Relaxed structures from a DFT study of P at the coincidence interface of Cu(111) with O-terminated α-quartz SiO2(0001)

They can include metastable forms and reference structures, such as a clean host or a free molecule. Learned potentials proposed many of the starting structures, and made any amorphous part.

A periodic cell (Cu86O36PSi15), relaxed in r2SCAN with the first 21 atoms held:
138
Lattice="7.585 4.3792 0 -7.585 4.3792 0 0.9284 1.6236 25.1475" pbc="T T T"
Si -5.202 5.273 21.644
Si -0.145 5.273 21.644
Si 4.911 5.273 21.644
O -0.626 3.957 22.442
O 4.431 3.957 22.442
O 1.903 8.336 22.442
O -5.014 6.44 22.781
O 0.042 6.44 22.781
O 5.099 6.44 22.781
Cu -2.304 3.803 23.806
Cu 2.752 3.803 23.806
Cu 0.224 8.182 23.806
Cu 0.218 3.717 24.172
Cu -6.228 5.935 24.248
Cu -3.625 5.899 24.156
Cu -1.172 5.935 24.248
Cu 1.432 5.899 24.156
Cu 3.885 5.936 24.248
Cu 6.489 5.899 24.156
Cu -2.31 8.096 24.172
Cu 2.747 8.097 24.172
Cu -2.051 1.403 1
Cu 0.506 1.422 1.014
Cu -3.323 3.561 0.981
Cu 1.735 3.563 0.982
Cu -4.579 5.783 0.996
Cu -2.02 5.802 1.014
Cu 0.479 5.782 1.001
Cu 3.036 5.799 1.016
Cu -0.793 7.942 0.98
Cu -5.829 3.574 1.066
Cu -0.775 3.576 1.067
Cu 4.284 3.575 1.065
Cu -2.058 2.858 3.075
Cu 0.489 2.862 3.094
Cu 3.002 2.859 3.07
Cu -3.309 5.046 3.054
Cu 1.747 5.045 3.063
Cu 6.805 5.047 3.058
Cu -5.834 5.055 3.066
Cu -0.779 5.054 3.072
Cu 4.278 5.053 3.072
Cu -2.034 7.241 3.091
Cu 0.474 7.239 3.071
Cu 3.02 7.236 3.095
Cu -0.792 2.129 5.127
Cu 1.748 2.134 5.135
Cu -4.573 4.325 5.129
Cu -2.052 4.32 5.122
Cu 0.474 4.325 5.141
Cu 3.006 4.322 5.125
Cu 5.541 4.329 5.136
Cu -3.311 6.513 5.113
Cu -0.775 6.51 5.139
Cu 1.739 6.507 5.127
Cu 4.272 6.504 5.148
Cu 0.486 8.705 5.119
Cu 0.474 1.409 7.171
Cu -3.311 3.583 7.196
Cu -0.801 3.589 7.192
Cu 1.735 3.601 7.2
Cu 4.271 3.599 7.168
Cu -4.565 5.793 7.179
Cu -2.045 5.781 7.162
Cu 0.48 5.775 7.216
Cu 2.996 5.773 7.194
Cu 5.528 5.786 7.219
Cu -0.766 7.983 7.182
Cu 1.746 7.967 7.173
Cu 0.449 2.865 9.231
Cu 3.004 2.899 9.23
Cu -3.294 5.048 9.217
Cu -5.848 5.058 9.177
Cu 2.992 7.225 9.236
Cu -2.034 7.256 9.187
Cu -2.037 2.869 9.324
Cu -0.815 5.05 9.253
Cu 4.243 5.038 9.263
Cu 1.753 5.073 9.325
Cu 6.79 5.076 9.259
Cu 0.498 7.226 9.261
Cu 1.739 2.1 11.174
Cu -4.618 4.348 11.165
Cu 0.446 4.311 11.232
Cu -3.333 6.515 11.181
Cu 4.242 6.509 11.244
Cu 0.499 8.709 11.212
Cu 5.481 4.386 11.252
Cu -0.757 6.458 11.252
Cu -2.082 4.331 11.386
Cu 2.975 4.282 11.435
Cu -0.775 2.127 11.466
Cu 1.749 6.532 11.493
P -1.384 7.649 12.963
Cu 1.104 3.15 13.309
O -2.592 4.485 13.336
Cu 3.544 7.748 13.323
O -0.419 2.128 13.536
O 2.682 4.063 13.454
O 2.115 6.634 13.569
O -0.202 8.249 13.863
O -2.445 7.068 14.024
Si 2.586 5.346 14.44
Si 7.521 5.345 14.591
Si -2.402 5.499 14.563
O -6.12 5.558 15.092
O 4.042 5.71 15.087
O -0.93 5.38 15.169
O -3.566 5.234 15.646
O 1.583 4.98 15.673
O 6.54 5.255 15.852
Si -5.043 5.366 16.299
Si 0.142 5.23 16.36
Si 5.016 5.427 16.352
O 4.538 4.075 17.081
O 2.121 8.408 17.088
O -0.343 3.947 17.204
O 2.574 2.269 17.27
O 0.193 6.576 17.251
O 5.049 6.71 17.327
Si -1.511 3.301 18.127
Si 3.507 3.322 18.077
Si 1.058 7.672 18.073
O 2.518 4.415 18.721
O -2.456 4.466 18.71
O 0.042 8.756 18.704
O -3.199 6.943 19.195
O 1.907 6.94 19.228
O -0.726 2.482 19.264
Si 2.387 5.542 19.876
Si 7.431 5.484 19.878
Si -2.668 5.571 19.87
O 3.834 5.768 20.543
O -6.3 5.757 20.552
O -1.235 5.808 20.568
O -3.771 5.036 20.916
O 1.289 5.027 20.931
O 6.345 4.959 20.945

A periodic cell (Cu86O36PSi15), relaxed in r2SCAN with the first 21 atoms held:
138
Lattice="7.585 4.3792 0 -7.585 4.3792 0 0.9284 1.6236 25.1475" pbc="T T T"
Si -5.202 5.273 21.644
Si -0.145 5.273 21.644
Si 4.911 5.273 21.644
O -0.626 3.957 22.442
O 4.431 3.957 22.442
O 1.903 8.336 22.442
O -5.014 6.44 22.781
O 0.042 6.44 22.781
O 5.099 6.44 22.781
Cu -2.304 3.803 23.806
Cu 2.752 3.803 23.806
Cu 0.224 8.182 23.806
Cu 0.218 3.717 24.172
Cu -6.228 5.935 24.248
Cu -3.625 5.899 24.156
Cu -1.172 5.935 24.248
Cu 1.432 5.899 24.156
Cu 3.885 5.936 24.248
Cu 6.489 5.899 24.156
Cu -2.31 8.096 24.172
Cu 2.747 8.097 24.172
Cu -2.049 1.403 1.01
Cu 0.506 1.421 1.022
Cu -3.322 3.564 0.989
Cu 1.736 3.566 0.991
Cu -4.58 5.781 1.008
Cu -2.022 5.8 1.024
Cu 0.479 5.784 1.008
Cu 3.033 5.8 1.024
Cu -0.795 7.944 0.988
Cu -5.831 3.577 1.077
Cu -0.774 3.577 1.075
Cu 4.283 3.575 1.074
Cu -2.056 2.862 3.087
Cu 0.492 2.863 3.109
Cu 3 2.861 3.089
Cu -3.311 5.047 3.073
Cu 6.806 5.048 3.08
Cu -5.838 5.058 3.09
Cu -0.779 5.057 3.089
Cu 1.745 5.051 3.077
Cu 4.277 5.056 3.086
Cu -2.037 7.243 3.11
Cu 0.469 7.241 3.088
Cu 3.018 7.242 3.108
Cu -0.791 2.137 5.146
Cu -2.056 4.326 5.148
Cu 3.001 4.329 5.143
Cu -3.322 6.511 5.144
Cu 1.732 6.519 5.145
Cu 1.743 2.136 5.167
Cu -4.581 4.329 5.16
Cu 0.475 4.331 5.164
Cu 5.534 4.332 5.157
Cu -0.786 6.516 5.166
Cu 4.272 6.517 5.163
Cu 0.48 8.703 5.159
Cu 0.474 1.408 7.206
Cu -3.317 3.604 7.239
Cu -0.802 3.594 7.216
Cu 1.745 3.601 7.229
Cu 4.261 3.591 7.196
Cu -4.584 5.788 7.238
Cu -2.059 5.786 7.205
Cu 0.472 5.793 7.235
Cu 2.993 5.789 7.197
Cu 5.536 5.792 7.234
Cu -0.783 7.977 7.231
Cu 1.748 7.967 7.237
Cu 4.233 5.029 9.227
Cu -2.045 2.88 9.348
Cu 0.45 2.865 9.25
Cu 3.011 2.886 9.323
Cu -5.87 5.047 9.271
Cu -3.312 5.105 9.313
Cu -0.83 5.052 9.264
Cu 1.726 5.071 9.296
Cu 6.827 5.067 9.304
Cu 3.012 7.228 9.318
Cu -2.067 7.255 9.252
Cu 0.501 7.256 9.331
Cu 1.702 2.143 11.23
Cu -4.644 4.402 11.247
Cu 0.43 4.361 11.223
Cu 5.491 4.351 11.234
P 4.331 6.39 11.158
Cu -0.816 6.501 11.229
Cu -2.088 4.341 11.44
Cu 2.975 4.349 11.434
Cu 0.437 8.713 11.436
Cu -0.807 2.17 11.478
Cu -3.339 6.545 11.465
Cu 1.714 6.555 11.48
Cu 3.646 7.555 13.22
Cu 1.038 3.261 13.326
Cu -1.486 7.623 13.323
O -2.416 4.173 13.423
O 2.599 4.174 13.42
O 0.075 8.538 13.42
O -0.505 2.319 13.51
O -3.047 6.703 13.498
O 2.018 6.714 13.502
Si -2.656 5.422 14.413
Si 2.393 5.437 14.413
Si 7.462 5.416 14.418
O 1.259 1.384 15.197
O -1.277 5.797 15.196
O 3.784 5.775 15.187
O 6.305 5.048 15.493
O -3.799 5.051 15.498
O 1.246 5.061 15.497
Si -5.194 5.313 16.264
Si -0.15 5.331 16.262
Si 4.909 5.322 16.259
O -0.607 3.949 16.954
O 4.454 3.944 16.96
O 1.939 8.315 16.967
O -5.02 6.502 17.338
O 0.034 6.509 17.344
O 5.092 6.506 17.334
Si -1.554 3.229 18.055
Si 3.503 3.225 18.058
Si 0.978 7.606 18.062
O -2.508 4.338 18.732
O 2.549 4.336 18.732
O 0.026 8.722 18.731
O -0.612 2.503 19.143
O -3.141 6.88 19.147
O 1.913 6.878 19.154
Si -2.665 5.503 19.849
Si 7.449 5.506 19.848
Si 2.391 5.499 19.851
O -6.291 5.76 20.547
O -1.234 5.757 20.545
O 3.822 5.756 20.546
O -3.771 5.029 20.92
O 1.286 5.025 20.923
O 6.341 5.032 20.918

A periodic cell (Cu86O36PSi15), relaxed in r2SCAN with the first 21 atoms held:
138
Lattice="7.585 4.3792 0 -7.585 4.3792 0 0.9284 1.6236 25.1475" pbc="T T T"
Si -5.202 5.273 21.644
Si -0.145 5.273 21.644
Si 4.911 5.273 21.644
O -0.626 3.957 22.442
O 4.431 3.957 22.442
O 1.903 8.336 22.442
O -5.014 6.44 22.781
O 0.042 6.44 22.781
O 5.099 6.44 22.781
Cu -2.304 3.803 23.806
Cu 2.752 3.803 23.806
Cu 0.224 8.182 23.806
Cu 0.218 3.717 24.172
Cu -6.228 5.935 24.248
Cu -3.625 5.899 24.156
Cu -1.172 5.935 24.248
Cu 1.432 5.899 24.156
Cu 3.885 5.936 24.248
Cu 6.489 5.899 24.156
Cu -2.31 8.096 24.172
Cu 2.747 8.097 24.172
Cu -2.058 1.407 1.007
Cu 0.499 1.423 1.024
Cu -3.328 3.567 0.988
Cu 1.729 3.564 0.988
Cu -4.584 5.785 1.009
Cu -2.029 5.802 1.024
Cu 0.472 5.784 1.006
Cu 3.028 5.803 1.025
Cu -0.798 7.947 0.991
Cu -5.836 3.578 1.076
Cu -0.78 3.579 1.076
Cu 4.277 3.578 1.074
Cu -2.071 2.866 3.085
Cu 0.479 2.866 3.109
Cu 2.99 2.868 3.091
Cu -5.849 5.061 3.086
Cu -3.321 5.053 3.076
Cu -0.791 5.06 3.09
Cu 1.734 5.05 3.073
Cu 4.266 5.059 3.09
Cu 6.791 5.054 3.075
Cu -2.048 7.247 3.109
Cu 0.461 7.242 3.09
Cu 3.007 7.246 3.108
Cu -0.813 2.144 5.141
Cu -2.073 4.332 5.148
Cu -3.335 6.521 5.146
Cu 1.72 6.515 5.144
Cu 0.459 8.711 5.141
Cu 1.729 2.142 5.163
Cu -4.596 4.337 5.157
Cu 0.459 4.335 5.159
Cu 2.986 4.339 5.155
Cu 5.518 4.337 5.16
Cu -0.804 6.519 5.172
Cu 4.253 6.523 5.165
Cu 0.442 1.418 7.192
Cu -3.334 3.606 7.24
Cu -0.816 3.604 7.207
Cu 1.721 3.613 7.228
Cu 4.243 3.606 7.205
Cu -4.597 5.799 7.234
Cu -2.085 5.786 7.22
Cu 0.455 5.792 7.236
Cu 2.979 5.809 7.229
Cu 5.509 5.798 7.236
Cu -0.807 7.989 7.228
Cu 1.712 7.976 7.196
Cu -5.92 5.062 9.218
Cu -2.039 2.869 9.317
Cu 0.446 2.874 9.251
Cu 2.997 2.91 9.307
Cu -0.849 5.043 9.268
Cu 1.731 5.094 9.325
Cu 4.217 5.062 9.266
Cu 6.786 5.077 9.314
Cu -2.099 7.246 9.251
Cu 0.444 7.245 9.3
Cu 2.957 7.279 9.308
Cu -3.338 5.076 9.356
Cu 1.704 2.118 11.232
Cu 0.422 4.346 11.229
Cu 5.482 4.322 11.226
P -4.717 4.464 11.153
Cu -0.828 6.485 11.228
Cu 4.262 6.451 11.241
Cu 2.961 4.314 11.439
Cu 0.44 8.689 11.427
Cu -0.813 2.145 11.457
Cu -2.084 4.304 11.458
Cu -3.344 6.519 11.482
Cu 1.716 6.519 11.468
Cu 3.502 7.715 13.187
Cu 1.086 3.25 13.322
Cu -1.496 7.605 13.328
O -2.426 4.116 13.441
O 2.648 4.164 13.431
O 0.063 8.522 13.418
O -0.461 2.31 13.473
O -3.036 6.656 13.507
O 1.996 6.69 13.495
Si -2.633 5.378 14.42
Si 2.419 5.433 14.413
Si 7.473 5.411 14.404
O -6.302 5.746 15.17
O -1.252 5.756 15.191
O 3.792 5.791 15.198
O -3.782 5.029 15.51
O 1.271 5.037 15.494
O 6.319 5.079 15.491
Si -5.181 5.316 16.259
Si -0.121 5.314 16.263
Si 4.921 5.338 16.26
O -0.575 3.942 16.974
O 4.477 3.957 16.963
O 1.942 8.331 16.979
O -5.01 6.522 17.312
O 0.052 6.51 17.327
O 5.101 6.518 17.34
Si 3.512 3.237 18.048
Si -1.543 3.233 18.063
Si 0.98 7.61 18.063
O -2.497 4.347 18.731
O 2.555 4.344 18.724
O 0.019 8.717 18.733
O -3.144 6.883 19.144
O -0.614 2.502 19.159
O 1.912 6.882 19.158
Si -2.664 5.508 19.849
Si 2.391 5.501 19.849
Si 7.447 5.501 19.852
O -6.291 5.755 20.546
O -1.235 5.764 20.549
O 3.822 5.756 20.547
O -3.771 5.031 20.918
O 1.284 5.023 20.918
O 6.342 5.025 20.923

A periodic cell (Cu87O36PSi15), relaxed in r2SCAN with the first 21 atoms held:
139
Lattice="7.585 4.3792 0 -7.585 4.3792 0 0.9284 1.6236 25.1475" pbc="T T T"
Si -5.202 5.273 21.644
Si -0.145 5.273 21.644
Si 4.911 5.273 21.644
O -0.626 3.957 22.442
O 4.431 3.957 22.442
O 1.903 8.336 22.442
O -5.014 6.44 22.781
O 0.042 6.44 22.781
O 5.099 6.44 22.781
Cu -2.304 3.803 23.806
Cu 2.752 3.803 23.806
Cu 0.224 8.182 23.806
Cu 0.218 3.717 24.172
Cu -6.228 5.935 24.248
Cu -3.625 5.899 24.156
Cu -1.172 5.935 24.248
Cu 1.432 5.899 24.156
Cu 3.885 5.936 24.248
Cu 6.489 5.899 24.156
Cu -2.31 8.096 24.172
Cu 2.747 8.097 24.172
Cu -2.091 1.428 0.986
Cu 0.471 1.447 1.01
Cu -3.357 3.587 0.98
Cu 1.701 3.59 0.981
Cu -4.62 5.81 0.987
Cu -2.056 5.824 1.012
Cu 0.439 5.81 0.99
Cu 2.999 5.821 1.015
Cu -0.825 7.967 0.982
Cu -5.862 3.598 1.065
Cu -0.807 3.598 1.064
Cu 4.251 3.597 1.063
Cu -3.384 5.093 3.04
Cu 6.733 5.093 3.045
Cu -2.133 2.903 3.057
Cu 0.42 2.91 3.086
Cu 2.929 2.909 3.06
Cu -5.91 5.104 3.058
Cu -0.851 5.098 3.06
Cu 1.673 5.095 3.056
Cu 4.208 5.095 3.064
Cu -2.104 7.282 3.09
Cu 0.406 7.286 3.071
Cu 2.946 7.283 3.094
Cu -0.904 2.199 5.098
Cu 1.635 2.211 5.121
Cu -4.696 4.398 5.111
Cu -2.166 4.387 5.097
Cu 0.368 4.402 5.129
Cu 2.898 4.395 5.12
Cu 5.439 4.385 5.121
Cu -3.427 6.576 5.101
Cu -0.875 6.571 5.134
Cu 1.634 6.576 5.137
Cu 4.162 6.563 5.13
Cu 0.375 8.774 5.117
Cu 0.321 1.512 7.147
Cu -3.481 3.669 7.133
Cu -0.944 3.687 7.144
Cu -2.186 5.863 7.135
Cu 1.59 3.711 7.182
Cu 4.129 3.677 7.154
Cu 5.389 5.847 7.175
Cu -4.743 5.889 7.159
Cu 0.351 5.876 7.249
Cu 2.851 5.866 7.215
Cu -0.899 8.051 7.18
Cu 1.594 8.06 7.184
Cu -3.514 5.154 9.124
Cu -2.262 2.958 9.151
Cu 0.266 3.012 9.202
Cu 2.801 3.004 9.209
Cu 4.063 5.126 9.238
Cu -6.069 5.179 9.193
Cu -0.973 5.152 9.229
Cu 6.638 5.154 9.227
Cu -2.198 7.338 9.159
Cu 0.349 7.363 9.346
Cu 2.798 7.36 9.261
Cu 1.562 5.178 9.43
Cu -3.459 6.627 11.105
Cu -1.094 2.222 11.203
Cu 1.46 2.28 11.177
Cu -2.373 4.431 11.164
Cu 5.314 4.404 11.191
Cu -4.835 4.583 11.2
Cu -0.982 6.618 11.232
Cu 4.05 6.583 11.19
Cu 0.217 4.509 11.398
Cu 0.26 8.849 11.394
Cu 2.812 4.371 11.457
Cu 1.595 6.671 11.598
P -0.864 3.439 13.001
Cu -4.698 6.442 13.098
Cu -4.124 3.54 13.174
O 2.621 4.05 13.398
Cu -1.544 7.78 13.361
O -0.087 8.919 13.371
O 2.147 6.644 13.624
O -2.212 3.985 13.829
O -2.863 6.62 13.933
O -0.146 2.717 14.23
Si 2.628 5.299 14.407
Si 7.706 5.514 14.619
Si -2.339 5.368 14.767
O 4.141 5.572 15.023
O -5.901 5.535 15.084
O -0.859 5.68 15.274
O 1.658 5.008 15.699
O 6.667 5.102 15.787
O -3.441 4.947 15.863
Si 5.129 5.355 16.287
Si -4.935 5.301 16.384
Si 0.234 5.261 16.398
O -0.338 3.946 17.134
O 4.646 4.053 17.103
O 5.16 6.669 17.226
O 2.096 8.415 17.181
O -4.907 6.647 17.258
O 0.269 6.509 17.41
Si -1.482 3.293 18.081
Si 3.576 3.338 18.083
Si 1.069 7.669 18.179
O -2.448 4.43 18.698
O 2.566 4.437 18.701
O 0.017 8.74 18.756
O -0.698 2.492 19.235
O -3.171 6.935 19.216
O 1.943 6.979 19.336
Si -2.661 5.542 19.862
Si 2.398 5.533 19.89
Si 7.434 5.505 19.892
O 3.849 5.756 20.54
O -6.29 5.774 20.551
O -1.23 5.786 20.559
O -3.773 5.021 20.906
O 1.288 4.999 20.925
O 6.358 4.991 20.969

A periodic cell (Cu87O36PSi15), relaxed in r2SCAN with the first 21 atoms held:
139
Lattice="7.585 4.3792 0 -7.585 4.3792 0 0.9284 1.6236 25.1475" pbc="T T T"
Si -5.202 5.273 21.644
Si -0.145 5.273 21.644
Si 4.911 5.273 21.644
O -0.626 3.957 22.442
O 4.431 3.957 22.442
O 1.903 8.336 22.442
O -5.014 6.44 22.781
O 0.042 6.44 22.781
O 5.099 6.44 22.781
Cu -2.304 3.803 23.806
Cu 2.752 3.803 23.806
Cu 0.224 8.182 23.806
Cu 0.218 3.717 24.172
Cu -6.228 5.935 24.248
Cu -3.625 5.899 24.156
Cu -1.172 5.935 24.248
Cu 1.432 5.899 24.156
Cu 3.885 5.936 24.248
Cu 6.489 5.899 24.156
Cu -2.31 8.096 24.172
Cu 2.747 8.097 24.172
Cu -2.039 1.403 1
Cu 0.519 1.422 1.008
Cu -3.313 3.564 0.979
Cu 1.746 3.559 0.978
Cu -4.565 5.781 0.998
Cu -2.006 5.801 1.01
Cu 0.491 5.779 0.996
Cu 3.048 5.802 1.006
Cu -0.784 7.942 0.98
Cu -5.818 3.573 1.059
Cu -0.763 3.574 1.06
Cu 4.295 3.576 1.061
Cu 1.772 5.039 3.046
Cu -2.033 2.863 3.067
Cu 0.512 2.857 3.083
Cu 3.029 2.857 3.067
Cu -5.812 5.05 3.056
Cu -3.282 5.048 3.055
Cu 6.825 5.047 3.051
Cu -0.754 5.051 3.065
Cu 4.296 5.056 3.062
Cu -2.015 7.241 3.086
Cu 0.493 7.235 3.058
Cu 3.044 7.239 3.082
Cu -0.763 2.135 5.114
Cu 1.782 2.12 5.117
Cu -4.539 4.328 5.112
Cu -2.01 4.33 5.122
Cu 0.513 4.318 5.125
Cu 3.04 4.318 5.113
Cu 5.557 4.335 5.12
Cu -3.278 6.513 5.127
Cu -0.753 6.509 5.126
Cu 1.767 6.501 5.093
Cu 4.307 6.517 5.13
Cu 0.504 8.698 5.099
Cu 0.512 1.398 7.143
Cu 3.046 5.772 7.141
Cu 1.788 7.962 7.12
Cu -3.249 3.616 7.178
Cu -0.743 3.596 7.185
Cu 1.797 3.562 7.164
Cu 4.307 3.594 7.191
Cu -4.514 5.782 7.195
Cu -2.004 5.784 7.198
Cu 0.516 5.773 7.177
Cu 5.562 5.8 7.207
Cu -0.767 7.977 7.156
Cu 3.098 7.231 9.132
Cu 0.523 2.854 9.201
Cu -5.777 5.038 9.152
Cu 1.806 5.003 9.17
Cu 6.814 5.083 9.207
Cu -2.03 7.218 9.25
Cu 0.517 7.254 9.168
Cu -1.961 2.889 9.304
Cu 3.082 2.854 9.308
Cu 4.288 5.034 9.25
Cu -3.25 5.054 9.331
Cu -0.756 5.064 9.271
P 0.517 8.788 11.03
Cu 1.868 6.413 11.087
Cu 1.803 2.07 11.215
Cu -4.593 4.256 11.233
Cu 0.519 4.313 11.176
Cu 5.604 4.329 11.234
Cu 4.335 6.485 11.203
Cu -0.662 6.55 11.284
Cu -1.982 4.303 11.427
Cu 3.078 4.297 11.41
Cu -0.705 2.089 11.482
Cu -3.231 6.505 11.458
Cu 1.138 7.772 12.836
Cu 1.114 3.256 13.305
O -2.269 4.097 13.411
O 2.553 4.37 13.357
Cu 3.729 7.56 13.353
O -0.348 2.187 13.505
O -3.164 6.561 13.516
Cu -1.722 7.683 13.457
O 2.186 6.903 14.142
O -0.186 8.382 14.107
Si -2.578 5.332 14.412
Si 2.479 5.391 14.607
Si 7.515 5.493 14.682
O -6.141 5.791 15.204
O -1.193 5.751 15.159
O 3.934 5.452 15.307
O -3.667 4.912 15.542
O 1.301 4.897 15.608
O 6.495 5.554 15.925
Si -5.038 5.325 16.298
Si -0.112 5.313 16.292
Si 5.006 5.406 16.507
O -0.662 3.991 17.028
O 2.01 8.409 17.079
O 4.762 4.006 17.265
O -4.778 6.576 17.278
O 0.106 6.558 17.291
O 4.865 6.663 17.507
Si -1.628 3.308 18.133
Si 3.603 3.296 18.148
Si 0.995 7.654 18.083
O 2.554 4.405 18.678
O 0.004 8.747 18.736
O -2.522 4.478 18.773
O -0.672 2.527 19.18
O 1.879 6.914 19.209
O -3.238 6.964 19.381
Si 2.382 5.521 19.85
Si 7.438 5.528 19.856
Si -2.681 5.566 19.947
O -6.278 5.765 20.53
O -1.228 5.814 20.581
O 3.816 5.753 20.55
O 1.278 5.005 20.908
O 6.352 5.036 20.939
O -3.744 4.988 21.004

A periodic cell (Cu87O36PSi15), relaxed in r2SCAN with the first 21 atoms held:
139
Lattice="7.585 4.3792 0 -7.585 4.3792 0 0.9284 1.6236 25.1475" pbc="T T T"
Si -5.202 5.273 21.644
Si -0.145 5.273 21.644
Si 4.911 5.273 21.644
O -0.626 3.957 22.442
O 4.431 3.957 22.442
O 1.903 8.336 22.442
O -5.014 6.44 22.781
O 0.042 6.44 22.781
O 5.099 6.44 22.781
Cu -2.304 3.803 23.806
Cu 2.752 3.803 23.806
Cu 0.224 8.182 23.806
Cu 0.218 3.717 24.172
Cu -6.228 5.935 24.248
Cu -3.625 5.899 24.156
Cu -1.172 5.935 24.248
Cu 1.432 5.899 24.156
Cu 3.885 5.936 24.248
Cu 6.489 5.899 24.156
Cu -2.31 8.096 24.172
Cu 2.747 8.097 24.172
Cu -2.054 1.406 0.995
Cu 0.504 1.427 1.011
Cu -3.326 3.566 0.979
Cu 1.727 3.568 0.978
Cu -4.584 5.785 0.996
Cu -2.026 5.805 1.009
Cu 0.469 5.789 0.992
Cu 3.031 5.802 1.01
Cu -0.798 7.947 0.981
Cu -5.833 3.578 1.062
Cu -0.78 3.579 1.062
Cu 4.278 3.578 1.06
Cu -3.319 5.049 3.048
Cu 1.731 5.057 3.047
Cu -2.064 2.863 3.067
Cu 0.478 2.871 3.086
Cu 2.985 2.867 3.055
Cu -5.846 5.059 3.067
Cu -0.793 5.064 3.061
Cu 4.269 5.059 3.061
Cu 6.799 5.056 3.055
Cu -2.048 7.248 3.08
Cu 0.465 7.25 3.069
Cu 3.011 7.24 3.084
Cu -0.802 2.145 5.123
Cu 1.721 2.143 5.122
Cu -4.594 4.321 5.115
Cu -2.069 4.33 5.112
Cu 0.449 4.346 5.122
Cu 2.981 4.335 5.097
Cu 5.529 4.341 5.117
Cu -3.342 6.521 5.09
Cu -0.804 6.532 5.123
Cu 1.72 6.522 5.116
Cu 4.263 6.511 5.133
Cu 0.465 8.716 5.134
Cu 4.247 3.617 7.12
Cu -4.614 5.773 7.144
Cu -2.082 5.797 7.137
Cu 0.452 1.42 7.192
Cu -3.33 3.578 7.182
Cu -0.814 3.607 7.183
Cu 1.701 3.615 7.16
Cu 0.438 5.82 7.183
Cu 2.978 5.793 7.156
Cu 5.54 5.798 7.204
Cu -0.794 8.003 7.208
Cu 1.721 7.978 7.193
Cu 2.972 2.872 9.131
Cu 0.439 2.873 9.245
Cu -3.352 5.015 9.168
Cu -5.925 5.054 9.243
Cu -0.839 5.072 9.203
Cu 1.682 5.105 9.19
Cu 4.251 5.095 9.174
Cu 2.952 7.233 9.247
Cu -2.085 7.283 9.163
Cu -2.04 2.894 9.309
Cu 0.458 7.273 9.324
Cu 6.77 5.09 9.354
P -3.327 6.447 10.992
Cu 2.906 4.417 11.116
Cu 1.754 2.198 11.232
Cu -4.631 4.365 11.205
Cu 0.409 4.393 11.179
Cu -0.869 6.531 11.238
Cu 4.253 6.496 11.212
Cu 5.417 4.299 11.29
Cu -2.109 4.37 11.402
Cu 0.437 8.727 11.412
Cu -0.806 2.183 11.488
Cu 1.703 6.535 11.485
Cu 3.595 2.973 12.834
Cu 0.93 3.355 13.327
Cu 3.602 7.63 13.314
O -2.515 4.318 13.37
O 0.341 8.57 13.399
O -0.546 2.278 13.545
O 2.165 6.517 13.509
Cu -1.195 7.603 13.465
O 2.519 3.952 14.027
O -2.686 6.852 14.186
Si 7.627 5.42 14.418
Si -2.467 5.322 14.633
Si 2.56 5.431 14.643
O -6.142 5.786 15.157
O 4.059 5.802 15.155
O -0.989 5.271 15.284
O 6.539 4.968 15.543
O -3.659 4.901 15.652
O 1.565 5.397 15.913
Si -5.077 5.342 16.302
Si 5.15 5.372 16.277
Si 0.068 5.342 16.496
O 4.608 4.096 17.089
O 1.936 8.418 17.054
O 5.386 6.648 17.227
O -4.87 6.604 17.277
O -0.198 4.026 17.381
O -0.093 6.683 17.379
Si 3.588 3.323 18.078
Si 0.937 7.704 18.105
Si -1.422 3.32 18.169
O -2.485 4.427 18.678
O 2.574 4.391 18.734
O 0.002 8.84 18.756
O 1.854 6.911 19.177
O -3.128 6.951 19.208
O -0.748 2.555 19.409
Si -2.665 5.543 19.848
Si 2.387 5.539 19.858
Si 7.423 5.537 19.945
O 3.834 5.785 20.542
O -6.295 5.794 20.579
O -1.233 5.762 20.553
O -3.782 5.029 20.893
O 1.295 5.036 20.932
O 6.364 4.955 21.005
